Relaxed surfaces of MgIrO4 (P21/c)

Miller indices refer to the conventional cell with roughly a = 5.6 Å, b = 4.6 Å, c = 5.5 Å, beta = 112.5°. A slab's termination, or an adsorbate's site, needn't be the most stable one. Unless it was free, the lattice is the bulk crystal's, which may come from another functional.

A (32-2) slab (16 Ir, 16 Mg and 64 O atoms, net moment 1 μB), relaxed in r2SCAN with the first 40 atoms held:
96
Lattice="7.1388 0 0 2.0074 12.9181 0 0 0 27.2174" pbc="T T F"
O 2.964 7.86 11.383
Ir 4.908 12.334 11.497
Ir 8.477 12.334 11.497
O 4.843 3.89 11.612
O 6.694 11.594 11.749
O 1.879 5.306 11.977
O 1.899 10.617 11.969
Mg 3.658 9.634 12.201
Mg 7.228 9.634 12.201
O 3.43 1.044 12.425
O 5.417 8.65 12.434
O 7.761 7.674 12.653
O 0.466 2.459 12.79
Ir 2.409 6.934 12.905
Ir 5.978 6.934 12.905
O 4.352 11.408 13.02
O 4.196 6.193 13.157
O 6.539 5.217 13.376
O 8.527 12.824 13.384
Mg 1.16 4.233 13.609
Mg 4.729 4.233 13.609
O 2.919 3.25 13.841
O 2.939 8.561 13.833
O 5.263 2.273 14.061
O 7.114 9.977 14.198
Ir 3.48 1.533 14.312
Ir 7.049 1.533 14.312
O 1.854 6.007 14.427
O 1.697 0.793 14.564
O 6.028 7.423 14.792
O 6.048 12.734 14.784
Mg 4.238 11.751 15.016
Mg 7.808 11.751 15.016
O 7.579 3.16 15.24
O 2.428 10.767 15.249
O 4.772 9.79 15.468
O 4.615 4.576 15.605
Ir 2.989 9.05 15.72
Ir 6.558 9.05 15.72
O 6.494 0.606 15.835
O 1.858 10.983 7.446
O 8.042 8.237 7.589
O 6.525 10.39 7.99
O 4.56 11.738 8.042
Ir 8.279 9.726 8.486
O 6.05 5.565 8.558
Ir 4.784 9.954 8.735
Mg 6.487 12.244 8.666
O 5.135 8.14 8.772
O 2.926 9.238 9.044
Mg 2.98 12.06 9.078
O 5.084 3.104 9.153
O 1.524 6.302 9.291
Mg 6.858 7.246 9.311
Mg 3.356 7.347 9.493
O 8.256 11.804 9.563
O 3.738 5.427 9.788
O 3.507 0.364 9.952
Ir 5.511 4.648 10.026
O 7.555 9.129 10.087
O 2.372 2.958 10.177
Ir 1.954 4.774 10.251
O 7.285 3.973 10.362
O 4.238 10.761 10.45
Mg 4.185 2.129 10.758
O 1.125 0.142 10.922
Mg 0.608 2.112 10.893
O 5.955 1.134 10.96
O 6.014 6.401 11.003
O 8.348 8.296 15.976
O 3.498 2.059 16.183
O 3.532 7.328 16.241
Mg 1.737 6.371 16.367
Mg 5.298 6.362 16.507
O 7.177 10.659 16.732
O 2.235 4.49 16.946
Ir 7.59 3.67 16.974
O 7.114 5.488 16.976
O 3.994 12.184 16.962
Ir 4.04 3.779 17.214
O 6.058 8.148 17.214
O 5.83 2.982 17.426
O 3.007 9.702 17.491
Mg 2.71 1.018 17.822
Mg 6.354 1.033 17.771
O 0.954 2.1 17.867
O 4.461 5.277 18.103
O 4.557 0.135 18.305
O 8.842 12.094 18.331
O 5.268 10.506 18.537
Ir 7.029 11.291 18.485
O 3.557 2.721 18.586
Ir 3.514 11.252 18.556
O 4.041 12.762 19.392
O 2.951 10.405 19.966
O 7.424 10.661 20.017

A (20-1) slab (16 Ir, 16 Mg and 64 O atoms), relaxed in r2SCAN:
96
Lattice="4.6197 0 0 0 20.2667 0 0 0 26.8775" pbc="T T F"
O 2.255 9.775 6.977
O 2.255 19.908 6.977
O 3.885 6.672 8.488
O 3.884 16.805 8.488
O 3.3 1.363 8.596
O 3.3 11.496 8.597
Ir 2.391 9.884 8.685
Ir 2.391 20.017 8.684
O 1.337 8.263 8.773
O 1.337 18.396 8.774
Mg 4.474 4.887 8.883
Mg 4.474 15.021 8.883
O 1.23 0.684 9.765
O 3.056 4.108 9.772
O 3.653 9.149 9.827
O 1.231 10.817 9.766
O 3.056 14.242 9.772
O 3.653 19.282 9.827
Ir 0.087 7.477 9.948
Ir 0.087 17.611 9.948
O 1.085 5.795 10.049
O 1.085 15.928 10.049
Mg 2.44 2.303 10.146
Mg 2.44 12.436 10.146
O 3.383 6.742 11.215
O 3.383 16.876 11.215
Mg 0.098 0.007 11.4
O 3.806 1.8 11.403
O 1.295 3.438 11.384
Ir 2.353 5.085 11.353
O 0.956 8.323 11.402
Mg 0.099 10.14 11.4
O 3.806 11.933 11.403
O 1.295 13.571 11.385
Ir 2.353 15.219 11.353
O 0.956 18.457 11.402
O 3.653 4.356 12.586
O 3.653 14.489 12.586
O 3.293 9.63 12.745
Mg 2.374 17.923 12.75
O 3.293 19.763 12.745
O 1.164 1.103 12.781
Ir 0.088 2.732 12.752
O 1.491 5.961 12.772
Mg 2.375 7.79 12.75
O 1.164 11.236 12.782
Ir 0.088 12.865 12.752
O 1.491 16.094 12.772
Ir 2.398 0.376 14.125
O 3.473 2.005 14.096
O 0.983 3.612 14.133
Mg 0.065 5.452 14.127
O 3.801 7.281 14.106
Ir 2.398 10.51 14.126
O 3.473 12.139 14.096
O 0.983 13.745 14.133
Mg 0.065 15.585 14.128
O 3.801 17.414 14.106
O 1.343 8.886 14.291
O 1.343 19.019 14.291
O 1.497 1.309 15.475
Mg 2.408 3.102 15.477
O 3.266 4.919 15.475
Ir 0.043 8.156 15.524
O 3.604 9.804 15.493
O 1.496 11.442 15.475
Mg 2.408 13.235 15.477
O 3.266 15.052 15.475
Ir 0.043 18.29 15.524
O 3.604 19.937 15.493
O 1.074 6.5 15.663
O 1.073 16.633 15.663
Mg 0.13 0.806 16.731
Mg 0.13 10.939 16.732
O 3.395 7.447 16.828
O 3.394 17.581 16.828
Ir 2.397 5.765 16.93
Ir 2.397 15.898 16.93
O 3.541 2.425 17.112
O 1.344 4.093 17.05
O 0.746 9.133 17.106
O 3.54 12.558 17.112
O 1.343 14.226 17.051
O 0.746 19.267 17.105
Mg 2.164 8.354 17.995
Mg 2.165 18.488 17.994
O 3.646 4.979 18.104
O 3.646 15.113 18.104
Ir 0.081 3.358 18.193
Ir 0.081 13.492 18.193
O 0.991 1.746 18.281
O 0.99 11.879 18.281
O 1.575 6.57 18.39
O 1.575 16.703 18.39
O 4.565 3.467 19.901
O 4.564 13.601 19.901

A (100) slab (4 Ir, 4 Mg and 16 O atoms, net moment 0.7 μB), relaxed in r2SCAN with the first 10 atoms held:
24
Lattice="4.6197 0 0 0 5.4425 0 0 0 24.6451" pbc="T T F"
Ir 2.31 0.029 10.667
Ir 0 2.75 10.667
O 1.342 1.546 11.41
O 0.968 4.267 11.41
O 3.172 0.025 12.323
O 3.757 2.747 12.323
Mg 2.31 1.668 13.248
Mg 0 4.389 13.248
O 0.863 0.589 14.174
O 1.447 3.31 14.174
O 3.683 4.791 7.275
Mg 2.254 3.827 8.242
Mg 4.54 0.82 8.269
O 0.759 2.65 8.81
O 1.479 0.011 8.976
O 3.595 1.269 9.911
O 3.293 3.946 9.937
O 3.584 4.588 15.058
O 3.265 1.791 15.156
Ir 0.026 0.618 15.809
Ir 2.234 3.332 15.891
O 0.919 2.102 16.56
O 1.181 4.854 16.58
O 3.195 3.372 17.366
